Relaxed point defects in MgZnSe2 (P-4m2)

Each is one defect in a periodic cell, named by the atoms that it adds and removes. Nearby atoms may have rearranged, and its site needn't be the most stable one. Unless it was free, the lattice is the bulk crystal's, which may come from another functional.

Li in place of one Mg atom (LiMg11Se24Zn12, charge +1), relaxed in r2SCAN+rVV10:
48
Lattice="-4.0798 -8.1596 -5.8167 4.0798 -8.1596 5.8167 -8.1596 4.0798 5.8167" pbc="T T T"
Zn -6.379 -6.196 -3.002
Se -2.139 -11.999 -1.556
Se -6.137 -8.169 -1.572
Se -6.056 -4.179 -1.628
Se -2.019 -8.171 -1.512
Se -1.999 -4.16 -1.455
Mg -8.099 -4.119 -0.088
Mg -8.146 -8.157 0.003
Mg -4.113 -8.108 -0.029
Li -11.903 -4.367 0.037
Mg -4.118 -4.129 0.012
Mg 0.08 -4.144 0.131
Se -0.658 -14.516 0.914
Se -8.05 -2.029 1.434
Se -0.028 -10.318 1.523
Se -4.083 -10.144 1.504
Se -8.122 -6.096 1.503
Se -4.036 -2.066 1.494
Se -0.038 -2.08 1.523
Se 0.068 -6.218 1.626
Se -4.049 -6.128 1.553
Zn -10.22 -6.028 2.759
Zn -2.096 -10.257 2.913
Zn -6.095 -10.191 2.912
Zn -6.102 -6.107 2.912
Zn -2.014 -6.13 2.941
Zn -2.014 -2.088 2.917
Zn -6.038 -2.024 2.89
Zn 2.086 -5.886 3.003
Zn -9.616 -2.1 3.196
Se -6.074 -12.173 4.306
Se -1.937 -8.213 4.27
Se -6.078 -8.14 4.302
Se -6.14 -4.058 4.28
Se -2.101 -4.101 4.318
Se -6.132 -0.027 4.32
Se 2.302 -7.527 4.903
Mg -8.229 -8.156 5.629
Mg -3.995 -8.099 5.765
Mg -4.138 -4.02 5.842
Mg -0.062 -4.036 5.827
Mg -0.018 -8.101 5.941
Mg -8.121 -4.142 5.86
Se -4.096 -6.089 7.364
Se -0.267 -6.056 7.369
Se -4.088 -2.004 7.396
Zn -6.118 -6.669 8.397
Zn -2.143 -6.073 8.9

Li in place of one Mg atom (LiMg11Se24Zn12, charge +2, atomic moments summing to 0.7 μB), relaxed in r2SCAN+rVV10:
48
Lattice="-4.0798 -8.1596 -5.8167 4.0798 -8.1596 5.8167 -8.1596 4.0798 5.8167" pbc="T T T"
Zn -6.365 -6.184 -2.997
Se -2.186 -12.017 -1.59
Se -6.131 -8.158 -1.58
Se -6.059 -4.171 -1.623
Se -2.015 -8.162 -1.508
Se -1.999 -4.151 -1.447
Mg -8.086 -4.096 -0.079
Mg -8.139 -8.163 -0.008
Mg -4.113 -8.093 -0.035
Mg -4.118 -4.123 0.012
Li -11.852 -4.385 0.069
Mg 0.076 -4.174 0.122
Se -0.651 -14.493 0.901
Se -8.048 -2.018 1.436
Se -0.041 -10.33 1.519
Se -4.068 -10.125 1.502
Se -8.115 -6.1 1.491
Se -4.03 -2.063 1.508
Se 0.067 -6.233 1.632
Se -4.047 -6.123 1.556
Se -0.029 -2.117 1.571
Zn -10.161 -5.991 2.778
Zn -6.079 -10.183 2.885
Zn -2.089 -10.249 2.922
Zn -6.091 -6.102 2.904
Zn -2.013 -6.136 2.94
Zn -2.027 -2.083 2.946
Zn -6.041 -2.041 2.893
Zn 2.089 -5.928 2.985
Zn -9.606 -2.086 3.204
Se -6.061 -12.184 4.268
Se -1.941 -8.21 4.278
Se -6.088 -8.147 4.285
Se -6.147 -4.069 4.278
Se -2.122 -4.106 4.313
Se -6.13 -0.035 4.318
Se 2.308 -7.543 4.926
Mg -8.241 -8.132 5.601
Mg -4.005 -8.091 5.761
Mg -4.151 -4.018 5.843
Mg -0.095 -4.012 5.832
Mg -8.12 -4.154 5.869
Mg -0.032 -8.098 5.953
Se -4.117 -6.084 7.361
Se -0.264 -6.031 7.378
Se -4.08 -2.005 7.398
Zn -6.135 -6.671 8.4
Zn -2.179 -6.119 8.872

Li in place of one Mg atom (LiMg23Se48Zn24, charge -1), relaxed in r2SCAN+rVV10:
96
Lattice="0 8.1596 11.6335 8.1596 -12.2394 0 8.1596 12.2394 0" pbc="T T T"
Mg 8.159 -8.211 0.024
Mg 4.065 -4.07 -0.001
Mg 8.157 -4.084 0.001
Mg 12.248 -4.071 0.001
Mg 4.067 4.07 0
Mg 8.158 4.084 -0.001
Mg 8.157 8.211 0.025
Li 8.159 12.24 0.005
Se 8.161 -10.247 1.502
Se 8.159 -6.127 1.52
Se 4.068 -2.035 1.528
Se 8.16 -2.041 1.528
Se 12.251 -2.036 1.528
Se 4.07 2.034 1.526
Se 8.16 2.04 1.525
Se 12.25 2.034 1.526
Se 4.08 6.119 1.523
Se 8.159 6.125 1.519
Se 12.239 6.12 1.52
Se 8.16 10.248 1.502
Zn 6.12 -6.124 2.907
Zn 10.198 -6.126 2.909
Zn 6.104 -2.041 2.898
Zn 10.214 -2.042 2.899
Zn 1.988 2.039 2.883
Zn 6.106 2.039 2.896
Zn 10.214 2.039 2.896
Zn 14.333 2.039 2.882
Zn 6.121 6.124 2.907
Zn 10.198 6.124 2.906
Zn 6.174 10.198 2.884
Zn 10.145 10.197 2.884
Se 6.12 -4.08 4.288
Se 10.197 -4.081 4.29
Se 2.039 -0.001 4.291
Se 6.121 0.001 4.287
Se 10.196 0.001 4.286
Se 14.278 -0.001 4.291
Se 2.04 4.078 4.294
Se 6.12 4.078 4.289
Se 10.197 4.079 4.289
Se 14.277 4.079 4.292
Se 6.117 8.156 4.295
Se 10.201 8.156 4.295
Mg 8.157 -8.152 5.819
Mg 8.157 -4.082 5.827
Mg 4.071 -0.003 5.812
Mg 8.158 -0.008 5.82
Mg 12.244 -0.002 5.81
Mg 4.076 4.082 5.817
Mg 8.158 4.083 5.818
Mg 12.24 4.082 5.816
Mg 4.08 8.158 5.819
Mg 8.158 8.158 5.814
Mg 12.237 8.158 5.819
Mg 8.158 12.237 5.808
Se 8.159 -6.122 7.343
Se 8.159 -2.04 7.343
Se 4.081 2.038 7.343
Se 8.159 2.043 7.343
Se 12.237 2.039 7.341
Se 4.078 6.118 7.341
Se 8.16 6.121 7.348
Se 12.24 6.117 7.341
Se 4.078 10.201 7.338
Se 8.16 10.197 7.345
Se 12.241 10.2 7.339
Se 8.158 14.276 7.344
Zn 6.119 2.028 8.734
Zn 10.201 2.029 8.733
Zn 6.111 6.125 8.726
Zn 10.208 6.125 8.726
Zn 6.112 10.194 8.722
Zn 10.207 10.194 8.722
Zn 6.118 14.29 8.733
Zn 10.2 14.291 8.733
Zn 6.119 -2.096 8.753
Zn 10.201 -2.094 8.751
Zn 2.037 6.175 8.752
Zn 14.281 6.173 8.753
Se 6.125 -0.01 10.104
Se 10.192 -0.009 10.104
Se 2.031 4.089 10.104
Se 6.115 4.079 10.109
Se 10.201 4.079 10.109
Se 14.283 4.087 10.106
Se 1.988 8.16 10.132
Se 6.112 8.16 10.115
Se 10.207 8.16 10.116
Se 14.33 8.158 10.134
Se 6.115 12.238 10.108
Se 10.201 12.238 10.108
Mg 4.025 8.159 11.608
Mg 8.158 8.158 11.63
Mg 12.292 8.158 11.609
Mg 12.249 12.23 11.632

N in place of one Se atom (Mg12NSe23Zn12, charge +1), loosely relaxed in r2SCAN+rVV10:
48
Lattice="-4.0798 -8.1596 -5.8167 4.0798 -8.1596 5.8167 -8.1596 4.0798 5.8167" pbc="T T T"
Zn -2.114 -10.114 -2.852
Zn -6.714 -6.125 -2.616
Se -2.151 -7.96 -1.694
Se -2.039 -4.111 -1.707
Se -6.084 -4.065 -1.616
Se -2.064 -12.175 -1.463
Se -6.17 -8.167 -1.544
Mg -0.156 -8.059 -0.069
Mg -4 -4.11 -0.102
Mg -0.048 -3.97 -0.06
Mg -4.142 -12.139 0.001
Mg -4.101 -8.122 -0.049
Mg -8.115 -4.124 -0.019
Mg -8.14 -8.238 0.092
Mg -0.296 -12.323 0.386
Se 0.024 -1.846 1.438
Se -0.057 -10.085 1.543
Se -4.072 -6.101 1.518
Se -0.028 -6.026 1.507
Se -4.051 -2.085 1.469
Se -4.194 -10.121 1.578
Se -8.176 -6.16 1.575
Se -7.936 -2.178 1.579
Zn -10.26 -1.91 2.368
Zn -6.123 -5.643 2.635
Zn -1.997 -2.019 2.789
Zn -2.113 -10.094 2.872
Zn -2.018 -6.047 2.931
Zn -6.167 -10.454 3.043
Zn 2.015 -10.103 2.962
Zn 1.98 -6.081 2.951
Zn -5.976 -2.106 3.009
Se -6.053 -12.519 4.291
Se -2.104 -8.102 4.293
Se -2.065 -3.998 4.266
Se -6.075 -0.081 4.343
Se 2.139 -8.072 4.376
Se -6.113 -4.108 4.431
Se -6.341 -9.004 5.073
Mg 0.01 -8.214 5.747
Mg -7.94 -11.809 5.874
Mg -4.023 -4.093 5.888
Mg -4.012 -8.287 5.961
N -7.317 -9.938 6.53
Se -0.098 -6.131 7.227
Se -4.135 -6.168 7.337
Se -4.082 -2.081 7.446
Zn -2.114 -6.308 8.681

N in place of one Se atom (Mg12NSe23Zn12, charge +3), loosely relaxed in r2SCAN+rVV10:
48
Lattice="-4.0798 -8.1596 -5.8167 4.0798 -8.1596 5.8167 -8.1596 4.0798 5.8167" pbc="T T T"
Mg -4.073 -7.777 -5.483
Zn -2.037 -10.133 -2.823
Zn -6.775 -6.126 -2.61
Se -2.088 -7.998 -1.657
Se -6.045 -4.069 -1.67
Se -6.14 -8.154 -1.613
Se -2.024 -4.12 -1.628
Se -1.863 -12.208 -1.432
Mg -4.089 -8.022 -0.12
Mg -4.004 -4.071 -0.063
Mg -8.09 -8.192 0.022
Mg -0.116 -8.059 -0.021
Mg -0.048 -4.002 0.005
Mg -7.949 -4.048 0.06
Mg -0.49 -12.404 0.739
Se -4.008 -10.105 1.393
Se -8.175 -6.139 1.514
Se -4.074 -6.081 1.515
Se -4.079 -2.019 1.462
Se 0.077 -1.9 1.501
Se 0.011 -10.091 1.573
Se 0.024 -6.047 1.566
Se -7.933 -2.128 1.669
Zn -6.108 -10.617 2.29
Zn -6.135 -5.582 2.581
Zn -10.229 -1.961 2.571
Zn -2.02 -2.024 2.749
Zn -2.041 -10.063 2.901
Zn -2.017 -6.046 2.904
Zn 2.002 -6.1 3.026
Zn 1.997 -10.13 3.063
Zn -5.944 -2.028 3.051
Se -2.053 -3.991 4.22
Se -2.161 -8.09 4.295
Se -6.017 -11.826 4.438
Se 2.15 -8.079 4.44
Se -6.145 -4.07 4.385
Se -6.09 0.046 4.365
Se -6.487 -9.571 5.213
Mg 0.021 -3.966 5.623
Mg -0.035 -8.153 5.742
Mg -4.049 -4.151 5.755
Mg -4.066 -8.361 5.936
N -7.411 -9.968 6.78
Se -0.17 -6.01 7.236
Se -4.257 -6.186 7.273
Se -4.178 -2.108 7.291
Zn -2.211 -6.607 8.378

N in place of one Se atom (Mg12NSe23Zn12, charge +2, atomic moments summing to 0.7 μB), loosely relaxed in r2SCAN+rVV10:
48
Lattice="-4.0798 -8.1596 -5.8167 4.0798 -8.1596 5.8167 -8.1596 4.0798 5.8167" pbc="T T T"
Zn -2.089 -10.1 -2.86
Zn -6.728 -6.141 -2.626
Se -2.149 -7.959 -1.687
Se -2.033 -4.096 -1.695
Se -6.164 -8.171 -1.564
Se -6.063 -4.078 -1.648
Se -2.002 -12.172 -1.458
Mg -4.115 -8.101 -0.055
Mg -0.144 -8.057 -0.068
Mg -4.002 -4.11 -0.097
Mg -4.122 -12.127 -0.032
Mg -8.068 -4.142 -0.031
Mg -8.137 -8.219 0.059
Mg -0.367 -12.358 0.483
Se 0.036 -1.855 1.448
Se -0.042 -10.098 1.54
Se -4.069 -6.096 1.516
Se -0.029 -6.029 1.506
Se -4.051 -2.076 1.456
Se -4.191 -10.112 1.565
Se -8.169 -6.16 1.564
Se -7.936 -2.189 1.573
Zn -10.214 -1.909 2.477
Zn -6.119 -5.605 2.609
Zn -2.003 -2.021 2.778
Zn -6.222 -10.51 2.876
Zn -2.111 -10.098 2.872
Zn -2.019 -6.044 2.921
Zn 2.014 -10.093 2.969
Zn 1.949 -6.075 2.965
Zn -5.958 -2.073 2.994
Se -2.044 -3.995 4.247
Se -6.051 -12.466 4.295
Se -2.112 -8.105 4.281
Se -6.076 -0.035 4.318
Se 2.131 -8.063 4.381
Se -6.12 -4.076 4.408
Se -6.288 -9.181 5.143
Mg -0.003 -8.205 5.742
Mg -4.02 -4.084 5.833
Mg -8.19 0.104 5.762
Mg -7.987 -11.859 5.889
Mg -3.936 -8.248 6.023
N -7.256 -9.952 6.55
Se -0.097 -6.109 7.21
Se -4.146 -6.121 7.337
Se -4.143 -2.075 7.407
Zn -2.105 -6.27 8.652

Cu in place of one Zn atom (CuMg12Se24Zn11, charge +1, atomic moments summing to 1.5 μB), relaxed in r2SCAN+rVV10:
48
Lattice="-4.0798 -8.1596 -5.8167 4.0798 -8.1596 5.8167 -8.1596 4.0798 5.8167" pbc="T T T"
Zn -6.086 -6.121 -2.904
Se -2.039 -12.217 -1.534
Se -6.127 -8.153 -1.533
Se -2.055 -8.1 -1.548
Se -6.098 -4.077 -1.54
Se -2.039 -4.127 -1.529
Mg -4.084 -12.229 -0.007
Mg -4.102 -8.143 0.022
Mg -0.001 -8.145 0.02
Mg -8.153 -4.091 -0.029
Mg -4.09 -4.085 0.028
Mg 0.01 -4.083 0.029
Se 0.066 -14.285 1.53
Se -4.07 -10.195 1.517
Se 0.003 -10.209 1.529
Se -8.163 -6.108 1.53
Se -4.086 -6.117 1.544
Se -8.219 -2.056 1.537
Se -4.116 -2.036 1.54
Se -0.027 -2.023 1.536
Se -0.011 -6.117 1.552
Zn -6.113 -10.202 2.889
Zn -2.043 -10.192 2.905
Zn -10.206 -6.094 2.878
Zn -6.123 -6.123 2.916
Zn -2.054 -6.12 2.929
Cu -10.197 -2.025 2.906
Zn -6.153 -2.041 2.934
Zn -2.065 -2.042 2.927
Se -6.105 -12.239 4.269
Se -6.114 -8.169 4.277
Se -2.037 -8.167 4.296
Se 2.042 -8.177 4.285
Se -6.14 -4.084 4.294
Se -2.054 -4.078 4.298
Se -6.13 0.007 4.286
Mg -4.085 -8.163 5.799
Mg 0 -8.162 5.818
Mg -8.143 -8.15 5.79
Mg -4.09 -4.082 5.822
Mg -4.087 0.001 5.826
Se -4.062 -6.135 7.347
Se 0.038 -6.114 7.336
Se -4.084 -2.04 7.345
Zn -6.106 -6.141 8.701
Zn -2.013 -6.12 8.721
Zn -6.118 -2.039 8.714
Mg -4.061 -4.09 11.603

Cu in place of one Zn atom (CuMg24Se48Zn23, charge -1), relaxed in r2SCAN+rVV10:
96
Lattice="0 8.1596 11.6335 8.1596 -12.2394 0 8.1596 12.2394 0" pbc="T T T"
Mg 8.158 -12.203 0.034
Mg 8.156 -8.195 0.03
Mg 4.073 -4.075 0.002
Mg 8.153 -4.086 0.001
Mg 12.235 -4.089 0.005
Mg 4.075 0.035 0.034
Mg 8.149 0.007 -0.001
Mg 12.241 0.006 -0.001
Mg 4.077 4.043 0.035
Mg 8.157 8.165 0.004
Se 8.182 -10.198 1.543
Se 8.16 -6.113 1.52
Se 4.072 -2.048 1.525
Se 8.156 -2.039 1.522
Se 12.241 -2.04 1.523
Se 4.055 2.038 1.543
Se 8.162 2.041 1.529
Se 12.232 2.041 1.526
Se 4.071 6.125 1.524
Se 8.153 6.117 1.527
Se 12.238 6.118 1.526
Se 8.164 10.192 1.523
Zn 10.193 -6.161 2.944
Zn 6.126 -6.128 2.908
Zn 6.11 -2.032 2.909
Zn 10.198 -2.036 2.906
Cu 2.038 2.031 2.91
Zn 6.077 2.041 2.871
Zn 10.198 2.039 2.898
Zn 14.318 2.043 2.868
Zn 6.106 6.11 2.911
Zn 10.196 6.109 2.909
Zn 6.128 10.208 2.909
Zn 10.198 10.233 2.95
Se 6.117 -4.08 4.293
Se 10.194 -4.069 4.285
Se 2.038 0.018 4.275
Se 6.128 0.004 4.293
Se 10.197 0.004 4.291
Se 14.267 0.006 4.292
Se 2.032 4.058 4.273
Se 6.123 4.076 4.296
Se 10.194 4.071 4.294
Se 14.266 4.077 4.294
Se 10.197 8.141 4.289
Se 6.114 8.16 4.294
Mg 8.161 -4.083 5.821
Mg 4.044 0.002 5.784
Mg 8.153 -0.002 5.815
Mg 12.241 -0.001 5.814
Mg 0.029 4.085 5.784
Mg 4.036 4.084 5.782
Mg 8.148 4.076 5.813
Mg 12.238 4.075 5.813
Mg 4.068 8.156 5.82
Mg 8.159 8.166 5.818
Mg 12.232 8.165 5.82
Mg 8.189 12.243 5.784
Se 8.149 -6.122 7.35
Se 8.162 -2.04 7.349
Se 4.085 2.044 7.334
Se 8.166 2.039 7.341
Se 12.231 2.039 7.342
Se 4.083 6.116 7.348
Se 8.159 6.118 7.34
Se 12.236 6.116 7.341
Se 4.075 10.2 7.347
Se 8.146 10.205 7.349
Se 12.251 10.205 7.35
Se 8.148 14.283 7.336
Zn 6.123 -2.04 8.737
Zn 10.199 -2.04 8.745
Zn 6.116 2.04 8.711
Zn 10.198 2.032 8.732
Zn 2.037 6.124 8.727
Zn 6.119 6.116 8.725
Zn 10.198 6.116 8.722
Zn 14.276 6.115 8.729
Zn 6.114 10.2 8.736
Zn 10.198 10.201 8.716
Zn 6.119 14.279 8.716
Zn 10.197 14.283 8.7
Se 6.121 0.013 10.102
Se 10.198 0.006 10.114
Se 2.036 4.074 10.103
Se 6.115 4.076 10.106
Se 10.196 4.081 10.106
Se 14.275 4.075 10.11
Se 6.111 8.15 10.105
Se 14.282 8.15 10.108
Se 2.037 8.152 10.111
Se 10.196 8.157 10.104
Se 10.197 12.246 10.1
Se 6.111 12.25 10.106
Mg 8.152 12.236 11.631
Mg 12.24 12.236 11.629

Cu in place of one Zn atom (CuMg24Se48Zn23, atomic moments summing to 0.8 μB), relaxed in r2SCAN+rVV10:
96
Lattice="0 8.1596 11.6335 8.1596 -12.2394 0 8.1596 12.2394 0" pbc="T T T"
Mg 8.165 -8.198 0.002
Mg 4.078 -4.067 -0.001
Mg 8.163 -4.094 0
Se 8.177 -10.226 1.548
Se 8.165 -6.145 1.525
Se 4.078 -2.019 1.523
Se 8.16 -2.047 1.52
Se 12.239 -2.048 1.521
Se 4.061 2.037 1.544
Se 8.162 2.041 1.524
Se 12.234 2.038 1.521
Se 4.08 6.099 1.521
Se 8.159 6.125 1.52
Se 12.241 6.126 1.521
Se 8.156 10.216 1.519
Zn 10.205 -6.18 2.91
Zn 6.121 -6.127 2.904
Zn 10.199 -2.056 2.903
Zn 6.12 -2.036 2.903
Cu 2.038 2.048 2.888
Zn 6.105 2.047 2.886
Zn 10.198 2.04 2.901
Zn 14.288 2.037 2.886
Zn 6.12 6.114 2.904
Zn 10.2 6.135 2.9
Zn 6.119 10.203 2.904
Zn 10.195 10.253 2.899
Se 6.119 -4.081 4.28
Se 10.199 -4.114 4.279
Se 6.123 0.005 4.282
Se 10.197 -0.009 4.283
Se 14.269 0.001 4.285
Se 2.024 0.069 4.289
Se 2.049 4.016 4.314
Se 6.127 4.08 4.289
Se 10.199 4.09 4.282
Se 14.276 4.075 4.285
Se 6.118 8.158 4.28
Se 10.199 8.194 4.28
Mg 8.156 -4.087 5.809
Mg 4.081 0.027 5.806
Mg 8.156 0 5.811
Mg 12.235 0 5.812
Mg 4.091 4.074 5.821
Mg 8.16 4.078 5.813
Mg 12.239 4.076 5.81
Mg 4.08 8.155 5.81
Mg 8.155 8.162 5.809
Mg 12.241 8.163 5.81
Mg 8.142 12.257 5.817
Mg 8.156 16.308 5.813
Se 8.162 -6.124 7.338
Se 8.16 -2.044 7.333
Se 8.161 2.038 7.342
Se 12.239 2.039 7.341
Se 4.081 6.12 7.341
Se 8.161 6.121 7.337
Se 12.236 6.118 7.333
Se 4.08 10.197 7.334
Se 8.165 10.203 7.333
Se 12.232 10.212 7.327
Se 4.086 2.043 7.359
Se 8.155 14.282 7.355
Zn 6.117 -2.04 8.71
Zn 10.2 -2.041 8.715
Zn 6.126 2.039 8.729
Zn 10.2 2.036 8.721
Zn 2.041 6.118 8.721
Zn 6.121 6.119 8.72
Zn 10.199 6.117 8.718
Zn 14.278 6.116 8.712
Zn 6.122 10.2 8.713
Zn 10.2 10.2 8.721
Zn 6.116 14.279 8.726
Zn 10.199 14.279 8.727
Se 6.124 -0.007 10.103
Se 10.2 -0.005 10.099
Se 2.04 4.082 10.106
Se 6.123 4.082 10.107
Se 10.199 4.076 10.1
Se 14.276 4.082 10.105
Se 2.037 8.16 10.094
Se 6.123 8.161 10.096
Se 10.198 8.157 10.099
Se 14.27 8.156 10.088
Se 6.121 12.237 10.099
Se 10.201 12.238 10.104
Mg 8.15 -4.062 11.617
Mg 12.235 4.068 11.631
Mg 4.078 8.188 11.624
Mg 8.158 8.162 11.63
Mg 12.237 8.159 11.629
Mg 4.083 12.21 11.628
Mg 8.159 12.238 11.63
Mg 12.241 12.238 11.631
Mg 8.159 16.328 11.631

Cu in place of one Zn atom (CuMg24Se48Zn23, charge +2, atomic moments summing to 2.2 μB), relaxed in r2SCAN+rVV10:
96
Lattice="0 8.1596 11.6335 8.1596 -12.2394 0 8.1596 12.2394 0" pbc="T T T"
Mg 8.174 -8.158 0.014
Mg 0.014 -0.008 0.006
Mg 4.074 0.002 0.011
Mg 4.079 4.09 0.003
Mg 12.237 4.088 0.001
Se 8.161 -6.115 1.535
Se 4.078 -2.043 1.532
Se 8.156 -2.039 1.532
Se 12.24 -2.04 1.535
Se 8.16 2.038 1.523
Se 12.241 2.042 1.527
Se 4.091 6.127 1.526
Se 8.163 6.121 1.533
Se 12.243 6.124 1.537
Se 8.151 10.198 1.53
Se 8.178 -10.21 1.599
Se 4.057 2.055 1.588
Zn 6.117 -6.116 2.911
Zn 10.212 -6.097 2.882
Zn 6.122 -2.049 2.911
Zn 10.198 -2.042 2.903
Cu 2.042 2.036 2.89
Zn 6.15 2.044 2.926
Zn 10.199 2.037 2.911
Zn 14.248 2.036 2.929
Zn 6.132 6.126 2.914
Zn 10.2 6.119 2.907
Zn 6.112 10.193 2.915
Zn 10.19 10.176 2.884
Se 2.006 0.032 4.231
Se 2.045 4.046 4.227
Se 6.125 -4.08 4.291
Se 10.202 -4.087 4.29
Se 6.122 0.001 4.287
Se 10.196 -0.003 4.29
Se 14.267 -0.004 4.29
Se 6.132 4.082 4.291
Se 10.202 4.081 4.294
Se 14.276 4.08 4.288
Se 6.123 8.158 4.289
Se 10.2 8.167 4.295
Mg 8.16 -4.087 5.817
Mg 4.068 0.017 5.791
Mg 8.161 -0.005 5.828
Mg 12.227 -0.002 5.829
Mg 4.087 4.068 5.804
Mg 8.165 4.085 5.833
Mg 12.236 4.086 5.833
Mg 4.087 8.159 5.813
Mg 8.153 8.162 5.818
Mg 12.246 8.161 5.817
Mg 8.136 12.245 5.815
Mg 8.155 16.301 5.807
Se 8.18 -6.133 7.341
Se 4.066 2.036 7.343
Se 4.065 6.113 7.334
Se 4.081 10.192 7.348
Se 8.168 10.203 7.341
Se 12.228 10.217 7.331
Se 8.169 14.275 7.347
Se 8.165 -2.048 7.35
Se 8.157 2.039 7.359
Se 12.242 2.039 7.358
Se 8.159 6.132 7.362
Se 12.247 6.133 7.364
Zn 6.118 -2.036 8.708
Zn 10.205 -2.041 8.718
Zn 6.115 2.033 8.726
Zn 10.201 2.032 8.729
Zn 2.045 6.118 8.732
Zn 6.108 6.119 8.717
Zn 10.202 6.115 8.729
Zn 14.295 6.115 8.726
Zn 6.121 10.203 8.714
Zn 10.199 10.205 8.719
Zn 6.122 14.273 8.73
Zn 10.197 14.281 8.738
Se 6.129 -0.013 10.114
Se 10.201 -0.014 10.117
Se 2.04 4.083 10.108
Se 6.117 4.08 10.093
Se 10.2 4.072 10.103
Se 14.284 4.076 10.099
Se 2.043 8.169 10.113
Se 6.11 8.168 10.105
Se 10.21 8.166 10.094
Se 14.295 8.174 10.099
Se 6.117 12.227 10.112
Se 10.202 12.237 10.104
Mg 4.08 4.073 11.624
Mg 8.156 4.086 11.621
Mg 12.244 4.089 11.623
Mg 8.165 8.154 11.622
Mg 12.247 8.153 11.63
Mg 8.16 12.246 11.631
Mg 8.158 16.313 11.626

C in place of one Se atom (CMg12Se23Zn12, atomic moments summing to 1.1 μB), loosely relaxed in r2SCAN+rVV10:
48
Lattice="-4.0798 -8.1596 -5.8167 4.0798 -8.1596 5.8167 -8.1596 4.0798 5.8167" pbc="T T T"
Mg -4.059 -7.953 -5.578
Zn -5.891 -6.119 -3.235
Zn -2.259 -6.135 -3.22
Zn -2.017 -10.238 -2.875
Se -6.091 -8.094 -1.637
Se -2.067 -8.115 -1.615
Se -6.086 -4.153 -1.636
Se -2.069 -4.146 -1.611
Se -1.978 -12.269 -1.433
Mg -8.119 -8.148 -0.053
Mg -4.089 -8.158 -0.049
Mg -0.036 -8.167 -0.034
Mg -8.106 -4.117 -0.049
Mg -4.09 -4.107 -0.04
Mg 0.006 -12.446 0.245
Se -4.088 -10.177 1.526
Se 0.028 -10.224 1.542
Se -8.149 -6.142 1.524
Se -4.107 -6.141 1.529
Se 0.01 -6.115 1.523
Se -8.181 -2.069 1.482
Se -4.098 -2.06 1.495
Se 0.014 -2.016 1.53
C 0.007 -14.281 1.688
Zn -6.115 -10.194 2.935
Zn -2.031 -10.203 2.908
Zn -2.049 -6.109 2.888
Zn -6.147 -2.056 2.889
Zn -2.05 -2.029 2.894
Zn 2.069 -10.168 2.971
Zn -6.14 -6.157 2.952
Se -2.042 -8.152 4.277
Se -6.126 -4.088 4.296
Se -2.046 -4.067 4.278
Se -6.116 -0.011 4.281
Se -6.164 -12.199 4.378
Se -6.177 -8.195 4.386
Se 2.11 -8.112 4.382
Mg -4.069 -8.15 5.827
Mg -0.009 -8.144 5.818
Mg -4.08 -4.069 5.825
Mg -0.014 -4.071 5.817
Mg -8.187 0.006 5.772
Se 0.006 -6.103 7.35
Se -4.064 -2.015 7.334
Se -4.061 -6.1 7.37
Zn -6.102 -2.028 8.74
Zn -2.03 -6.085 8.779

C in place of one Se atom (CMg12Se23Zn12, charge +2), loosely relaxed in r2SCAN+rVV10:
48
Lattice="-4.0798 -8.1596 -5.8167 4.0798 -8.1596 5.8167 -8.1596 4.0798 5.8167" pbc="T T T"
Zn -2.103 -10.06 -2.888
Zn -6.699 -6.128 -2.618
Se -2.136 -7.96 -1.669
Se -2.027 -4.092 -1.654
Se -6.147 -8.17 -1.564
Se -6.087 -4.067 -1.61
Se -2.107 -12.174 -1.547
Mg -4.103 -8.106 -0.051
Mg -0.15 -8.088 -0.06
Mg -4.014 -4.112 -0.077
Mg -4.157 -12.138 -0.024
Mg -8.087 -4.122 0.013
Mg -8.118 -8.209 0.061
Mg -0.442 -12.321 0.296
Se 0.021 -1.856 1.438
Se -0.074 -10.155 1.518
Se -4.084 -6.105 1.528
Se -0.057 -6.048 1.49
Se -4.046 -2.077 1.472
Se -4.198 -10.12 1.562
Se -8.17 -6.159 1.576
Se -7.888 -2.191 1.63
Zn -10.197 -1.871 2.515
Zn -6.124 -5.6 2.627
Zn -2.001 -2.026 2.788
Zn -6.23 -10.49 2.866
Zn -2.125 -10.116 2.882
Zn 1.992 -10.144 2.932
Zn 1.92 -6.102 2.917
Zn -2.033 -6.049 2.925
Zn -5.929 -2.084 3.041
Se -6.068 -12.422 4.321
Se -2.102 -8.112 4.274
Se 2.059 -8.095 4.32
Se -2.068 -4.004 4.251
Se -6.062 -0.035 4.342
Se -6.118 -4.097 4.442
Se -6.216 -9.139 5.186
Mg -8.122 -11.896 5.844
Mg -0.02 -8.207 5.761
Mg -8.177 0.096 5.772
Mg -4.023 -4.099 5.858
Mg -3.863 -8.255 6.069
C -7.123 -9.964 6.565
Se -0.093 -6.107 7.233
Se -4.124 -6.128 7.368
Se -4.148 -2.067 7.405
Zn -2.091 -6.239 8.719

C in place of one Se atom (CMg12Se23Zn12, charge +4), loosely relaxed in r2SCAN+rVV10:
48
Lattice="-4.0798 -8.1596 -5.8167 4.0798 -8.1596 5.8167 -8.1596 4.0798 5.8167" pbc="T T T"
Zn -2.104 -10.136 -2.848
Zn -6.692 -6.086 -2.524
Zn -1.883 -6.125 -2.227
Se -2.06 -12.241 -1.583
Se -6.167 -8.142 -1.482
Se -6.102 -4.055 -1.425
Se -2.089 -8.24 -1.296
Se -2.04 -3.98 -1.335
Mg -8.252 -4.174 -0.112
Mg -0.203 -12.269 0.046
Mg -4.209 -8.156 0.119
Mg -8.181 -8.136 0.083
Mg -0.06 -8.188 0.241
Mg -4.088 -4.184 0.165
Mg 0.028 -3.912 0.184
Se -9.33 -1.978 1.214
Se 0.024 -1.727 1.543
Se 0.039 -10.339 1.614
Se -4.044 -10.228 1.559
Se -8.227 -6.047 1.585
Se -0.026 -6.046 1.567
Se -4.08 -2.07 1.567
Se -4.088 -6.2 1.718
Zn -6.161 -10.648 2.577
Zn -6.163 -5.627 2.661
Zn -2.023 -10.221 2.935
Zn 1.997 -6.157 2.91
Zn -2.003 -1.999 2.894
Zn -1.967 -6.078 3.028
Zn -5.603 -2.026 3.367
Se -6.103 -12.472 4.122
Se -1.903 -8.197 4.282
Se 2.127 -8.144 4.307
Se -2.055 -4.012 4.298
Se -6.124 -8.667 4.414
Se -6.234 -4.061 4.426
Se -6.163 0.024 4.358
Mg -8.012 -11.997 5.69
Mg -3.904 -8.16 5.72
Mg 0.11 -8.225 5.826
Mg -4.074 -4.162 5.817
Mg -0.003 -4.049 5.767
C -6.684 -9.69 5.881
Se -4.134 -6.241 7.291
Se 0.008 -6.131 7.254
Se -4.154 -2.089 7.299
Zn -2.061 -6.315 8.56
Zn -6.072 -6.118 8.775
